Relaxed surfaces of BiV3O9 (C2221)

Miller indices refer to the conventional cell with roughly a = 9.1 Å, b = 12.0 Å, c = 7.7 Å. A slab's termination, or an adsorbate's site, needn't be the most stable one. Unless it was free, the lattice is the bulk crystal's, which may come from another functional.

A (110) slab (4 Bi, 36 O and 12 V atoms), relaxed in r2SCAN+rVV10 with the first 22 atoms held:
52
Lattice="7.341 0 0 0 7.4455 0 0 0 27.0643" pbc="T T F"
O 3.498 5.584 10.843
V 2.835 3.968 11.02
V 3.156 7.2 11.438
O 4.259 3.138 11.673
V 5.929 3.723 11.696
O 1.614 3.97 12.102
O 4.498 0.284 12.291
O 6.781 2.394 12.253
O 1.797 7.199 12.34
Bi 6.693 0 12.69
O 6.248 5.051 12.663
O 1.093 1.328 14.402
Bi 0.648 3.723 14.375
O 5.544 3.476 14.724
O 2.843 4.006 14.773
O 0.56 6.117 14.812
O 5.727 0.247 14.963
V 1.412 0 15.368
O 3.082 6.861 15.391
V 4.185 3.478 15.626
V 4.506 0.245 16.044
O 3.843 1.861 16.221
O 3.092 1.131 7.236
Bi 2.553 3.752 7.426
O 0.225 3.978 7.519
O 4.796 3.957 7.691
O 2.612 5.855 7.737
O 0.409 7.265 7.986
O 5 6.914 8.345
V 3.296 7.333 8.262
V 6.242 3.596 8.445
O 6.223 1.917 8.827
V 6.527 0.173 8.938
O 2.327 3.397 9.493
O 2.892 0.556 9.885
O 6.341 4.291 10.076
O 6.868 7.19 10.538
O 0.473 3.468 16.526
O 1 0.568 16.989
O 4.449 4.278 17.18
O 5.014 7.12 17.572
V 0.814 3.895 18.127
O 1.118 5.639 18.237
V 1.099 7.318 18.619
O 2.341 3.191 18.72
V 4.045 3.61 18.802
O 6.932 3.542 19.079
O 4.729 2.132 19.328
O 2.545 0.234 19.373
O 7.116 0.255 19.545
Bi 4.788 0.029 19.638
O 4.249 4.854 19.828

A (010) slab (4 Bi, 36 O and 12 V atoms), relaxed in r2SCAN+rVV10 with the first 30 atoms held:
52
Lattice="7.4455 0 0 0 8.9491 0 0 0 27.7166" pbc="T T F"
V 0 2.159 10.948
Bi 3.723 3.412 10.948
Bi 0 5.537 10.948
V 3.723 6.79 10.948
O 6.117 3.119 11.285
O 5.051 5.83 11.285
O 0.584 1.122 12.259
O 3.138 7.827 12.259
O 5.584 0 12.356
O 3.439 1.758 12.446
O 0.284 7.191 12.446
V 3.968 0.264 12.99
V 7.2 8.686 12.99
O 0.247 4.324 13.1
O 3.476 4.625 13.1
O 3.97 0.15 14.617
O 7.199 8.799 14.617
V 0.245 4.211 14.727
V 3.478 4.738 14.727
O 7.162 2.717 15.271
O 4.006 6.232 15.271
O 1.861 4.475 15.36
O 4.307 3.353 15.458
O 6.861 5.596 15.458
O 2.394 1.355 16.432
O 1.328 7.594 16.432
Bi 0 1.063 16.768
V 3.723 2.316 16.768
V 0 6.633 16.768
Bi 3.723 7.887 16.768
O 4.217 0.355 7.279
O 6.952 8.594 7.279
O 1.861 0 8.615
V 3.586 0.337 8.717
V 0.137 8.612 8.717
O 3.891 1.835 9.506
O 7.277 7.115 9.506
O 6.967 1.101 9.667
O 4.201 7.848 9.667
O 1.272 3.181 10.536
O 2.451 5.768 10.536
O 4.994 1.294 17.181
O 6.174 7.655 17.181
O 3.244 3.373 18.049
O 0.478 5.576 18.049
O 0.169 2.64 18.211
O 3.554 6.309 18.211
V 7.309 4.138 18.999
V 3.86 4.811 18.999
O 5.584 4.475 19.101
O 0.494 4.119 20.438
O 3.229 4.83 20.438

A (130) slab (6 Bi, 54 O and 18 V atoms), relaxed in r2SCAN+rVV10 with the first 44 atoms held:
78
Lattice="7.4455 0 0 0 14.6309 0 0 0 28.5303" pbc="T T F"
O 2.394 9.32 11.638
V 3.723 10.335 11.564
O 5.584 12.876 11.997
Bi 0 9.186 12.063
O 4.006 5.123 12.192
V 3.478 3.535 12.287
O 5.051 9.588 12.255
O 3.138 11.808 12.354
V 0.245 3.052 12.497
V 3.968 13.37 12.474
O 6.861 4.613 12.617
O 1.328 6.833 12.716
V 7.2 12.886 12.683
O 0.284 11.299 12.778
Bi 3.723 7.236 12.908
O 1.861 3.545 12.974
O 6.117 7.101 13.333
V 0 6.086 13.407
O 4.307 2.555 13.509
O 7.162 1.897 13.591
O 3.97 13.913 14.011
O 7.199 13.637 14.131
O 3.476 9.204 14.399
O 0.247 8.929 14.519
O 3.439 6.314 14.94
O 0.584 5.656 15.021
V 3.723 2.125 15.124
O 2.394 1.11 15.197
Bi 0 0.975 15.622
O 5.584 4.665 15.557
O 5.051 1.377 15.814
V 3.478 9.955 15.847
O 4.006 11.543 15.752
O 3.138 3.597 15.914
V 3.968 5.159 16.033
V 0.245 9.472 16.057
V 7.2 4.675 16.243
O 6.861 11.034 16.176
O 0.284 3.088 16.338
O 1.328 13.254 16.276
O 1.861 9.966 16.533
Bi 3.723 13.656 16.468
O 6.117 13.521 16.893
V 0 12.506 16.966
O 4.117 11.192 7.17
O 6.845 10.52 7.484
V 3.492 11.66 8.536
O 1.782 11.266 8.581
V 0.049 11.055 8.813
O 3.773 13.33 8.784
O 1.106 0.303 9.053
O 6.897 12.718 9.189
Bi 3.721 0.702 9.479
O 5.861 0.557 9.819
O 4.176 10.71 9.945
V 7.313 14.272 9.866
O 7.194 9.932 10.093
O 3.578 2.807 10.833
O 0.23 2.47 11.015
O 3.395 14.584 11.437
O 0.572 13.873 11.493
O 4.295 8.969 17.037
O 7.117 8.257 17.093
O 3.953 5.74 17.515
O 7.301 5.403 17.697
O 3.472 12.91 18.437
O 0.453 12.132 18.586
O 2.138 7.654 18.711
V 3.591 8.57 18.664
Bi 7.444 7.509 19.051
O 3.174 10.124 19.342
O 4.829 7.908 19.477
O 0.051 9.512 19.746
V 3.771 11.786 19.717
O 5.505 11.576 19.949
V 7.215 11.182 19.995
O 3.122 12.321 21.046
O 0.395 11.65 21.36

A (001) slab (8 Bi, 72 O and 24 V atoms), relaxed in r2SCAN+rVV10 with the first 50 atoms held:
104
Lattice="7.341 0 0 -3.5684 14.1891 0 0 0 29.451" pbc="T T F"
O 2.446 5.815 11.536
O -3.009 12.91 11.536
O 4.969 5.235 12.28
O -0.486 12.33 12.28
O 1.797 1.192 12.617
V 3.156 2.094 12.619
O -0.469 3.066 12.581
O 3.683 8.287 12.617
V -2.299 9.189 12.619
O 1.417 10.161 12.581
Bi 6.693 0.842 12.864
V 3.298 5.259 12.864
Bi 1.239 7.937 12.864
V -2.157 12.353 12.864
O 4.498 1.241 13.148
V -0.948 4.583 13.109
O 0.272 5.664 13.111
O -0.957 8.336 13.148
V 0.938 11.677 13.109
O 2.159 12.759 13.111
O 2.891 3.638 13.448
O -2.564 10.732 13.448
O 2.979 6.225 14.192
O -2.476 13.319 14.192
O 5.73 4.405 14.725
O 0.275 11.5 14.725
O 6.781 1.279 15.259
O 1.327 8.374 15.259
O 4.259 1.859 16.003
O -1.196 8.954 16.003
O 2.355 4.028 16.303
V 6.071 5 16.342
O 0.089 5.902 16.34
O 4.242 11.123 16.303
V 0.617 12.095 16.342
O 1.976 12.997 16.34
V 5.929 1.836 16.587
Bi 2.534 6.252 16.587
V 0.475 8.93 16.587
Bi -2.921 13.347 16.587
O 1.614 1.43 16.834
V 2.835 2.512 16.832
O 3.5 8.525 16.834
V 4.721 9.607 16.832
O 4.729 5.853 16.87
O -0.725 12.948 16.87
O 6.336 3.457 17.171
O 0.882 10.551 17.171
O 6.248 0.87 17.915
O 0.794 7.964 17.915
O -0.703 4.771 7.225
O 1.333 7.369 8.114
O 6.568 2.219 8.448
O 2.21 3.339 8.478
O -1.005 8.758 8.525
O 1.384 10.276 8.508
O 2.491 13.374 8.504
O 4.055 1.174 8.559
V -0.914 4.16 8.681
O 4.279 10.815 8.727
V 5.713 0.9 9.037
V 0.711 8.652 8.955
V 1.362 11.948 9.11
O -0.267 12.459 9.082
O 4.886 4.463 9.199
Bi 2.238 5.549 9.258
V 4.858 9.32 9.327
V 2.734 2.05 9.36
O 3.712 8.197 9.354
Bi -2.417 12.848 9.362
O 1.503 0.942 9.562
O 0.324 4.895 9.773
O 0.839 8.286 10.567
O 1.773 11.867 10.635
O 5.865 0.872 10.674
O 3.329 2.597 10.923
O -1.96 9.72 10.976
O 3.322 2.64 18.523
O -2.064 9.693 18.541
O 2.37 5.716 18.784
O -2.956 12.742 18.842
O 1.418 13.091 19.59
O 3.025 8.673 19.656
O -0.431 6.272 19.803
O 1.28 1.224 19.862
V 4.477 9.333 20.047
O 0.446 10.36 20.038
V 2.586 2.159 20.086
Bi 0.907 8.169 20.126
Bi 5.909 0.689 20.155
V 2.693 5.284 20.372
V -2.704 12.512 20.471
O 4.425 5.168 20.575
V 0.589 11.955 20.659
O 2.062 3.692 20.835
O 3.828 1.348 20.883
O 4.212 10.796 20.908
O -1.069 12.665 20.945
V 5.723 6.331 20.975
O -1.965 8.177 20.953
O 2.136 6.512 21.325
O 3.653 13.53 21.353
O 1.328 11.924 22.059
O -0.951 6.028 22.379

A (110) slab (6 Bi, 54 O and 18 V atoms), relaxed in r2SCAN+rVV10 with the first 30 atoms held:
78
Lattice="7.341 0 0 0 7.4455 0 0 0 34.1589" pbc="T T F"
Bi 6.693 0 12.69
O 6.248 5.051 12.663
O 1.093 1.328 14.402
Bi 0.648 3.723 14.375
O 5.544 3.476 14.724
O 2.843 4.006 14.773
O 0.56 6.117 14.812
O 5.727 0.247 14.963
V 1.412 0 15.368
O 3.082 6.861 15.391
V 4.185 3.478 15.626
V 4.506 0.245 16.044
O 3.843 1.861 16.221
O 0.469 3.439 16.599
O 1.005 0.584 16.989
O 4.45 4.307 17.17
O 4.986 7.162 17.56
O 1.611 5.584 17.938
V 0.948 3.968 18.115
V 1.27 7.2 18.533
O 2.372 3.138 18.768
V 4.043 3.723 18.791
O 7.069 3.97 19.196
O 4.895 2.394 19.347
O 2.612 0.284 19.386
O 7.252 7.199 19.435
Bi 4.807 0 19.784
O 4.362 5.051 19.757
O 6.547 1.328 21.496
Bi 6.102 3.723 21.469
O 3.094 1.12 7.095
Bi 2.715 3.756 7.445
O 0.361 4.232 7.459
O 4.998 3.601 7.746
O 3.013 5.847 7.692
O 5.354 7.182 7.908
V 3.611 7.395 8.095
V 6.543 3.508 8.394
O 7.107 1.878 8.557
O 0.703 6.754 8.662
V 6.74 0.17 8.946
O 2.389 3.445 9.492
O 3.37 0.606 9.739
O 6.464 4.128 10.072
O 6.293 0.005 10.564
O 3.541 5.605 10.883
V 2.888 4.012 11.033
V 3.219 7.3 11.34
O 4.28 3.128 11.652
V 5.964 3.706 11.701
O 1.687 7.422 11.931
O 1.666 4 12.101
O 6.797 2.408 12.336
O 4.354 0.289 12.473
O 1.101 4.012 21.685
O 5.999 6.131 21.823
O 3.788 0.278 22.058
O 3.767 3.699 22.227
O 1.175 6.85 22.507
V 6.831 7.429 22.457
V 2.236 3.577 22.819
V 2.566 0.289 23.126
O 1.914 1.882 23.275
O 6.503 3.728 23.595
O 6.332 0.405 24.087
O 2.085 4.329 24.42
O 3.066 7.167 24.667
V 6.055 3.892 25.213
O 4.752 3.032 25.497
O 5.689 5.601 25.602
V 6.253 7.231 25.765
V 1.844 3.673 26.064
O 0.101 3.459 26.251
O 0.457 7.323 26.413
O 2.442 2.124 26.467
Bi 2.739 0.033 26.714
O 5.094 0.509 26.7
O 2.361 4.843 27.064

A (010) slab (6 Bi, 54 O and 18 V atoms), relaxed in r2SCAN+rVV10 with the first 34 atoms held:
78
Lattice="7.4455 0 0 0 8.9491 0 0 0 33.5363" pbc="T T F"
V 3.968 0.264 12.99
V 7.2 8.686 12.99
O 0.247 4.324 13.1
O 3.476 4.625 13.1
O 3.97 0.15 14.617
O 7.199 8.799 14.617
V 0.245 4.211 14.727
V 3.478 4.738 14.727
O 7.162 2.717 15.271
O 4.006 6.232 15.271
O 1.861 4.475 15.36
O 4.307 3.353 15.458
O 6.861 5.596 15.458
O 2.394 1.355 16.432
O 1.328 7.594 16.432
Bi 0 1.063 16.768
V 3.723 2.316 16.768
V 0 6.633 16.768
Bi 3.723 7.887 16.768
O 5.051 1.355 17.104
O 6.117 7.594 17.104
O 3.138 3.353 18.079
O 0.584 5.596 18.079
O 5.584 4.475 18.176
O 0.284 2.717 18.265
O 3.439 6.232 18.265
V 7.2 4.211 18.809
V 3.968 4.738 18.809
O 3.476 0.15 18.919
O 0.247 8.799 18.919
O 7.199 4.324 20.437
O 3.97 4.625 20.437
V 3.478 0.264 20.547
V 0.245 8.686 20.547
O 4.274 0.443 7.236
O 6.894 8.506 7.236
O 1.861 0 8.427
V 3.573 0.348 8.639
V 0.15 8.601 8.639
O 3.828 1.795 9.521
O 7.34 7.154 9.521
O 6.976 1.075 9.606
O 4.192 7.874 9.606
O 1.197 3.136 10.519
O 2.526 5.813 10.519
V 7.397 2.116 10.912
V 3.771 6.833 10.912
Bi 3.736 3.323 11.005
Bi 7.433 5.626 11.005
O 6.017 3.056 11.228
O 5.151 5.894 11.228
O 0.594 1.092 12.25
O 3.129 7.857 12.25
O 5.584 0 12.357
O 3.441 1.796 12.495
O 0.281 7.153 12.495
O 4.004 1.796 21.041
O 7.164 7.153 21.041
O 1.861 0 21.18
O 6.852 1.092 21.286
O 4.317 7.857 21.286
O 1.428 3.056 22.309
O 2.294 5.894 22.309
Bi 3.71 3.323 22.531
Bi 0.013 5.626 22.531
V 0.048 2.116 22.625
V 3.675 6.833 22.625
O 6.249 3.136 23.017
O 4.92 5.813 23.017
O 0.469 1.075 23.931
O 3.254 7.874 23.931
O 3.618 1.795 24.015
O 0.105 7.154 24.015
V 3.872 0.348 24.898
V 7.296 8.601 24.898
O 5.584 0 25.11
O 3.171 0.443 26.3
O 0.552 8.506 26.3
